Relaxed point defects in ZrSiO4 (I41/amd)

Each is one defect in a periodic cell, named by the atoms that it adds and removes. Nearby atoms may have rearranged, and its site needn't be the most stable one. Unless it was free, the lattice is the bulk crystal's, which may come from another functional.

One interstitial O atom (O65Si16Zr16, charge -2), loosely relaxed in r2SCAN:
97
Lattice="6.6236 -6.6236 5.9887 6.6236 6.6236 5.9887 -6.6236 -6.6236 5.9887" pbc="T T T"
O -1.201 -1.722 2.681
O 1.223 -1.585 2.683
Zr 3.339 1.642 3.733
Si 0.004 -1.682 3.757
O 3.283 -2.852 4.155
O 3.335 -0.433 4.205
O 0.017 -2.901 4.827
O -0.022 -0.475 4.839
Zr -0.087 -4.989 5.28
Si 3.314 -1.663 5.255
O -4.431 -4.452 5.379
O 4.484 -4.869 5.598
O -2.194 -5.066 5.711
O 2.052 -4.966 5.685
O 2.105 1.648 5.68
O 4.553 1.667 5.674
O 2.092 -1.666 6.323
O 4.533 -1.66 6.325
Si -3.595 -5.032 6.744
Si 3.312 -4.951 6.719
Zr -0.001 -1.655 6.746
Zr 6.625 -1.691 6.741
Si 3.327 1.654 6.736
Zr 6.63 5.069 6.764
O -5.199 -5.694 7.03
O 0.009 -6.202 7.203
O 5.917 -6.249 7.195
O -0.027 -3.754 7.175
O 6.571 -3.739 7.208
O 6.631 0.443 7.168
O 6.637 2.896 7.179
O 3.264 -6.172 7.799
O -3.404 -3.778 7.83
O 3.338 -3.736 7.808
O 3.34 0.424 7.794
O 3.318 2.879 7.799
O -3.056 -6.199 7.879
Si 6.744 -5.13 8.132
Zr 3.352 -8.253 8.222
Zr -3.281 -8.244 8.243
Zr 3.319 -1.644 8.246
Si 6.64 1.667 8.242
Si 0.02 -4.967 8.259
O -1.193 -8.308 8.667
O 1.247 -8.298 8.683
O -1.217 -1.652 8.687
O 1.221 -1.663 8.66
O 5.403 -1.623 8.681
O 7.844 -1.646 8.657
O 5.486 -4.966 9.326
O 1.257 -4.943 9.309
O 5.419 1.656 9.323
O 7.852 1.651 9.315
O 7.845 -5.037 9.39
O -1.172 -4.92 9.357
Si 0.019 -8.29 9.748
Zr 3.4 -4.953 9.711
Si 6.632 -1.651 9.739
Si 0.015 -1.646 9.748
Zr 3.317 1.72 9.729
Zr 9.948 1.662 9.743
O 3.458 -9.402 10.067
O 9.923 -2.883 10.148
O 3.336 -7.013 10.173
O 3.337 -2.862 10.152
O 3.267 -0.425 10.176
O 9.94 -0.447 10.162
O -0.028 -9.498 10.822
O 0.012 -7.054 10.802
O 6.649 -2.865 10.81
O 0.024 -2.85 10.829
O 0.057 -0.422 10.819
O 6.634 -0.437 10.818
Si 3.337 -8.263 11.213
Zr 6.635 -4.975 11.193
Zr 0.032 -4.943 11.245
Si 3.327 -1.653 11.238
Si 9.937 -1.671 11.225
Zr 0.1 -11.599 11.328
O 4.545 -4.954 11.659
O 2.111 -4.948 11.657
O 2.1 -8.278 12.27
O 4.533 -8.302 12.318
O 2.127 -1.689 12.327
O 4.563 -1.667 12.289
O 8.719 -1.656 12.3
O 11.154 -1.729 12.288
Si 3.325 -4.966 12.733
Zr 6.637 -1.675 12.74
O 6.605 -6.205 13.138
O 6.631 -3.756 13.151
O 3.309 -6.205 13.784
O 3.33 -3.75 13.808
Zr 3.309 -8.316 14.216
Si 6.611 -4.987 14.22
O 7.853 -5.019 15.244
O 5.392 -4.989 15.278

One interstitial O atom (O65Si16Zr16), loosely relaxed in r2SCAN:
97
Lattice="6.6236 -6.6236 5.9887 6.6236 6.6236 5.9887 -6.6236 -6.6236 5.9887" pbc="T T T"
O 0.689 0.295 1.538
O 1.271 -1.838 2.714
O -1.17 -1.624 2.662
Si 0.04 -1.676 3.752
Zr 3.327 1.672 3.759
O 3.355 -2.862 4.161
O 3.316 -0.427 4.168
O -0.033 -2.873 4.846
O 0.074 -0.428 4.792
Zr -0.008 -4.957 5.248
Si 3.337 -1.648 5.239
O -4.53 -4.942 5.64
O 4.482 -4.87 5.606
O -2.093 -4.975 5.673
O 2.069 -4.949 5.665
O 2.115 1.659 5.691
O 4.552 1.664 5.67
O 2.117 -1.664 6.312
O 4.56 -1.645 6.311
Si -3.323 -4.959 6.735
Si 3.298 -4.942 6.723
Zr 0.023 -1.646 6.74
Zr 6.651 -1.65 6.739
Si 3.339 1.661 6.75
Zr 6.644 4.934 6.745
O 5.912 -6.082 6.956
O 6.704 -3.761 7.144
O 6.618 2.868 7.15
O 0.005 -6.176 7.166
O 0.007 -3.734 7.174
O 6.637 0.438 7.165
O -3.336 -6.176 7.819
O 3.307 -6.177 7.783
O -3.299 -3.736 7.803
O 3.331 -3.742 7.815
O 3.345 0.438 7.818
O 3.329 2.878 7.824
Zr -3.295 -8.288 8.231
Zr 3.336 -8.275 8.229
Si 0.012 -4.957 8.238
Zr 3.334 -1.651 8.236
Si 6.629 1.658 8.236
Si 6.68 -4.923 8.275
O -1.199 -8.261 8.659
O 1.244 -8.26 8.657
O 1.246 -1.655 8.655
O 5.432 -1.663 8.652
O -1.193 -1.629 8.673
O 7.867 -1.64 8.667
O -1.206 -4.958 9.31
O 1.238 -4.963 9.305
O 5.447 -4.97 9.325
O 5.41 1.666 9.308
O 7.847 1.668 9.305
O 7.866 -4.781 9.394
Si 0.023 -8.253 9.724
Zr 3.335 -4.961 9.728
Si 0.036 -1.64 9.738
Si 6.643 -1.643 9.736
Zr 3.318 1.66 9.742
Zr 9.926 1.674 9.719
O 3.341 -7.05 10.146
O 9.957 -2.862 10.146
O 3.345 -9.485 10.154
O 3.346 -2.876 10.153
O 3.322 -0.439 10.162
O 9.968 -0.421 10.174
O 0.017 -9.476 10.792
O 0.021 -7.044 10.804
O 0.021 -2.868 10.803
O 6.617 -2.845 10.825
O 0.074 -0.424 10.815
O 6.635 -0.415 10.798
Zr -0.024 -11.547 11.166
Si 3.338 -8.266 11.226
Zr 0.017 -4.96 11.223
Zr 6.647 -4.945 11.242
Si 3.329 -1.662 11.232
Si 9.954 -1.656 11.23
O 4.549 -4.973 11.65
O 2.107 -4.964 11.653
O 2.113 -8.265 12.293
O 4.553 -8.256 12.305
O 2.114 -1.705 12.305
O 11.165 -1.721 12.303
O 4.548 -1.636 12.306
O 8.728 -1.647 12.296
Si 3.331 -4.969 12.721
Zr 6.635 -1.641 12.722
O 6.637 -6.18 13.144
O 6.634 -3.734 13.151
O 3.319 -6.185 13.798
O 3.348 -3.753 13.796
Zr 3.34 -8.27 14.226
Si 6.638 -4.96 14.209
O 5.42 -4.961 15.285
O 7.858 -4.956 15.276

One interstitial O atom (O65Si16Zr16, charge +2), loosely relaxed in r2SCAN:
97
Lattice="6.6236 -6.6236 5.9887 6.6236 6.6236 5.9887 -6.6236 -6.6236 5.9887" pbc="T T T"
O 1.208 -1.661 2.637
O -1.223 -1.691 2.72
Si 0.052 -1.625 3.766
Zr 3.367 1.665 3.756
O 3.34 -2.877 4.16
O 3.303 -0.433 4.157
O 0.017 -2.851 4.807
O 0.044 -0.383 4.786
Zr 0.017 -4.957 5.244
Si 3.322 -1.653 5.232
O 2.127 -4.935 5.641
O -4.541 -4.96 5.67
O -2.085 -4.96 5.653
O 4.593 -5.005 5.708
O 2.115 1.658 5.684
O 4.558 1.661 5.665
O 2.1 -1.659 6.303
O 4.548 -1.647 6.295
Si -3.299 -4.955 6.731
Si 3.322 -4.971 6.739
Zr 6.632 -1.606 6.723
Si 3.337 1.653 6.742
Zr 6.664 4.795 6.66
Zr 0.015 -1.632 6.751
O 0.023 -6.16 7.146
O 6.642 -3.713 7.11
O 6.635 2.833 7.145
O 0.02 -3.721 7.157
O 6.639 0.43 7.156
O 5.705 -6.634 7.372
O 6.98 -6.112 7.393
O -3.334 -6.174 7.804
O 3.247 -6.197 7.799
O 3.339 -3.751 7.806
O -3.284 -3.733 7.793
O 3.347 0.432 7.812
O 3.32 2.864 7.826
Zr -3.288 -8.273 8.224
Zr 3.244 -8.295 8.221
Si 0.023 -4.943 8.221
Zr 3.328 -1.657 8.226
Si 6.639 1.631 8.241
Si 6.701 -4.688 8.362
O 1.21 -8.267 8.643
O -1.223 -8.241 8.642
O 5.419 -1.644 8.647
O -1.204 -1.617 8.665
O 1.231 -1.61 8.664
O 7.853 -1.641 8.656
O -1.195 -4.962 9.295
O 1.232 -4.951 9.304
O 5.44 -4.879 9.311
O 5.423 1.667 9.305
O 7.858 1.662 9.301
O 7.912 -4.768 9.379
Si -0.009 -8.249 9.707
Zr 3.313 -4.96 9.727
Si 0.014 -1.612 9.733
Si 6.631 -1.62 9.727
Zr 3.346 1.644 9.72
Zr 9.935 1.649 9.719
O 3.323 -9.488 10.146
O 3.326 -7.051 10.139
O 3.324 -2.871 10.143
O 9.938 -2.871 10.129
O 3.32 -0.428 10.153
O 9.961 -0.432 10.177
O -0.002 -9.476 10.766
O 0.009 -7.047 10.791
O 0.021 -2.874 10.772
O 6.615 -2.835 10.808
O 6.631 -0.402 10.794
O 0.016 -0.423 10.859
Zr 0.032 -11.51 11.12
Si 3.332 -8.261 11.222
Zr 0.02 -4.988 11.198
Si 3.326 -1.654 11.212
Si 9.933 -1.675 11.222
Zr 6.645 -4.923 11.273
O 2.099 -4.964 11.644
O 4.541 -4.965 11.65
O 2.103 -8.272 12.284
O 4.556 -8.259 12.287
O 11.134 -1.791 12.304
O 2.103 -1.674 12.284
O 8.705 -1.658 12.287
O 4.534 -1.639 12.295
Si 3.32 -4.964 12.719
Zr 6.617 -1.621 12.704
O 6.633 -6.163 13.145
O 6.625 -3.719 13.146
O 3.316 -6.179 13.799
O 3.316 -3.743 13.791
Zr 3.324 -8.276 14.217
Si 6.633 -4.943 14.204
O 5.422 -4.945 15.287
O 7.849 -4.941 15.282

One interstitial O atom (O65Si16Zr16, charge -1, atomic moments summing to 0.9 μB), loosely relaxed in r2SCAN:
97
Lattice="6.6236 -6.6236 5.9887 6.6236 6.6236 5.9887 -6.6236 -6.6236 5.9887" pbc="T T T"
O 0.956 0.211 1.641
O 1.271 -1.944 2.742
O -1.178 -1.607 2.687
Si 0.043 -1.701 3.76
Zr 3.303 1.682 3.75
O 3.351 -2.84 4.144
O 3.287 -0.415 4.171
O 0.103 -0.452 4.799
O -0.062 -2.884 4.866
Zr -0.012 -4.965 5.245
Si 3.332 -1.642 5.235
O -4.517 -4.955 5.64
O 4.435 -4.774 5.556
O -2.09 -4.956 5.661
O 2.05 -4.947 5.67
O 2.109 1.675 5.69
O 4.54 1.662 5.667
O 2.117 -1.681 6.314
O 4.555 -1.635 6.306
Si -3.312 -4.959 6.735
Si 3.297 -4.935 6.712
Zr 6.652 -1.681 6.742
Zr 0.02 -1.644 6.744
Si 3.332 1.666 6.748
Zr 6.648 5.077 6.782
O 5.79 -6.046 6.94
O 6.598 2.89 7.145
O -0.003 -6.177 7.174
O 6.719 -3.794 7.154
O 0 -3.734 7.183
O 6.64 0.441 7.166
O -3.193 -6.162 7.824
O 3.272 -6.174 7.771
O -3.311 -3.727 7.797
O 3.342 -3.743 7.815
O 3.331 0.438 7.812
O 3.325 2.881 7.825
Zr -3.317 -8.271 8.229
Zr 3.338 -8.268 8.226
Si 6.676 -5.1 8.189
Si 0.011 -4.956 8.25
Zr 3.336 -1.651 8.233
Si 6.621 1.678 8.223
O 5.432 -1.665 8.648
O -1.207 -8.265 8.665
O 1.238 -8.267 8.66
O 1.248 -1.654 8.656
O -1.193 -1.62 8.673
O 7.868 -1.638 8.671
O 1.245 -4.958 9.305
O 5.459 -5.033 9.319
O -1.201 -4.937 9.329
O 5.402 1.662 9.302
O 7.838 1.675 9.302
O 7.845 -4.785 9.387
Si 0.016 -8.254 9.732
Zr 3.357 -4.968 9.716
Si 0.036 -1.639 9.741
Si 6.641 -1.65 9.734
Zr 3.308 1.662 9.744
Zr 9.92 1.695 9.71
O 3.327 -7.05 10.145
O 3.36 -2.878 10.146
O 9.96 -2.849 10.144
O 3.342 -9.482 10.155
O 3.326 -0.444 10.16
O 9.967 -0.408 10.179
O 0.012 -9.477 10.802
O 0.022 -7.04 10.807
O 0.024 -2.852 10.806
O 6.606 -2.845 10.826
O 0.077 -0.41 10.803
O 6.631 -0.421 10.796
Zr -0.055 -11.562 11.214
Si 3.333 -8.264 11.226
Zr 6.652 -4.951 11.199
Zr 0.016 -4.93 11.238
Si 3.335 -1.668 11.23
Si 9.954 -1.646 11.233
O 2.115 -4.953 11.648
O 4.553 -4.978 11.643
O 2.112 -8.266 12.296
O 4.549 -8.246 12.305
O 2.126 -1.723 12.303
O 8.722 -1.651 12.292
O 11.157 -1.714 12.313
O 4.554 -1.64 12.301
Si 3.336 -4.964 12.715
Zr 6.63 -1.648 12.729
O 6.645 -6.184 13.141
O 6.63 -3.734 13.149
O 3.314 -6.181 13.792
O 3.367 -3.749 13.791
Zr 3.337 -8.263 14.227
Si 6.639 -4.961 14.208
O 5.417 -4.971 15.281
O 7.859 -4.952 15.275

One interstitial O atom (O65Si16Zr16, charge +1, atomic moments summing to 0.9 μB), loosely relaxed in r2SCAN:
97
Lattice="6.6236 -6.6236 5.9887 6.6236 6.6236 5.9887 -6.6236 -6.6236 5.9887" pbc="T T T"
O 0.656 0.363 1.458
O -1.188 -1.668 2.666
O 1.241 -1.72 2.682
Si 0.018 -1.658 3.758
Zr 3.352 1.671 3.761
O 3.335 -2.87 4.161
O 3.321 -0.427 4.167
O -0.002 -2.87 4.83
O 0.034 -0.413 4.794
Zr 0.006 -4.959 5.249
Si 3.33 -1.65 5.238
O 4.539 -4.915 5.635
O -4.538 -4.955 5.654
O -2.091 -4.966 5.664
O 2.103 -4.947 5.659
O 2.122 1.657 5.689
O 4.563 1.66 5.669
O 2.111 -1.654 6.315
O 4.557 -1.657 6.306
Si -3.311 -4.957 6.734
Si 3.321 -4.948 6.727
Zr 0.018 -1.645 6.744
Zr 6.644 -1.641 6.738
Si 3.346 1.656 6.747
Zr 6.636 4.854 6.722
O 6.663 -3.785 7.111
O 0.015 -6.166 7.152
O 5.887 -6.223 7.161
O 0.016 -3.727 7.17
O 6.642 0.42 7.164
O 6.636 2.845 7.154
O -3.345 -6.175 7.813
O 3.353 -6.183 7.785
O -3.293 -3.737 7.802
O 3.331 -3.743 7.812
O 3.347 0.437 7.819
O 3.339 2.873 7.824
Zr -3.281 -8.281 8.232
Zr 3.322 -8.287 8.228
Si 0.021 -4.952 8.231
Zr 3.331 -1.651 8.237
Si 6.636 1.629 8.24
Si 6.681 -4.831 8.322
O -1.202 -8.253 8.651
O 1.241 -8.252 8.65
O 5.428 -1.671 8.651
O 7.858 -1.664 8.657
O -1.196 -1.614 8.674
O 1.239 -1.627 8.67
O -1.194 -4.967 9.307
O 1.243 -4.97 9.301
O 5.446 -4.914 9.343
O 5.42 1.656 9.308
O 7.854 1.663 9.304
O 7.878 -4.786 9.395
Si 0.02 -8.247 9.712
Zr 3.327 -4.961 9.733
Si 0.023 -1.621 9.747
Si 6.64 -1.641 9.734
Zr 3.341 1.657 9.73
Zr 9.926 1.66 9.716
O 3.343 -7.053 10.146
O 9.958 -2.866 10.142
O 3.333 -9.494 10.157
O 3.337 -2.875 10.153
O 3.32 -0.434 10.163
O 9.96 -0.425 10.17
O 0.018 -9.478 10.772
O 0.019 -7.049 10.803
O 0.019 -2.87 10.8
O 6.62 -2.841 10.827
O 6.641 -0.411 10.792
O 0.039 -0.416 10.85
Zr 0.005 -11.52 11.12
Si 3.333 -8.27 11.227
Zr 0.02 -4.98 11.212
Si 3.325 -1.66 11.23
Si 9.951 -1.66 11.225
Zr 6.65 -4.935 11.257
O 2.104 -4.965 11.65
O 4.545 -4.966 11.656
O 2.105 -8.273 12.292
O 4.551 -8.261 12.304
O 2.106 -1.703 12.302
O 11.166 -1.729 12.296
O 4.542 -1.635 12.307
O 8.73 -1.649 12.298
Si 3.325 -4.966 12.724
Zr 6.637 -1.626 12.713
O 6.644 -6.172 13.143
O 6.639 -3.726 13.148
O 3.317 -6.183 13.801
O 3.33 -3.749 13.8
Zr 3.333 -8.275 14.225
Si 6.642 -4.951 14.201
O 5.423 -4.953 15.278
O 7.856 -4.948 15.281
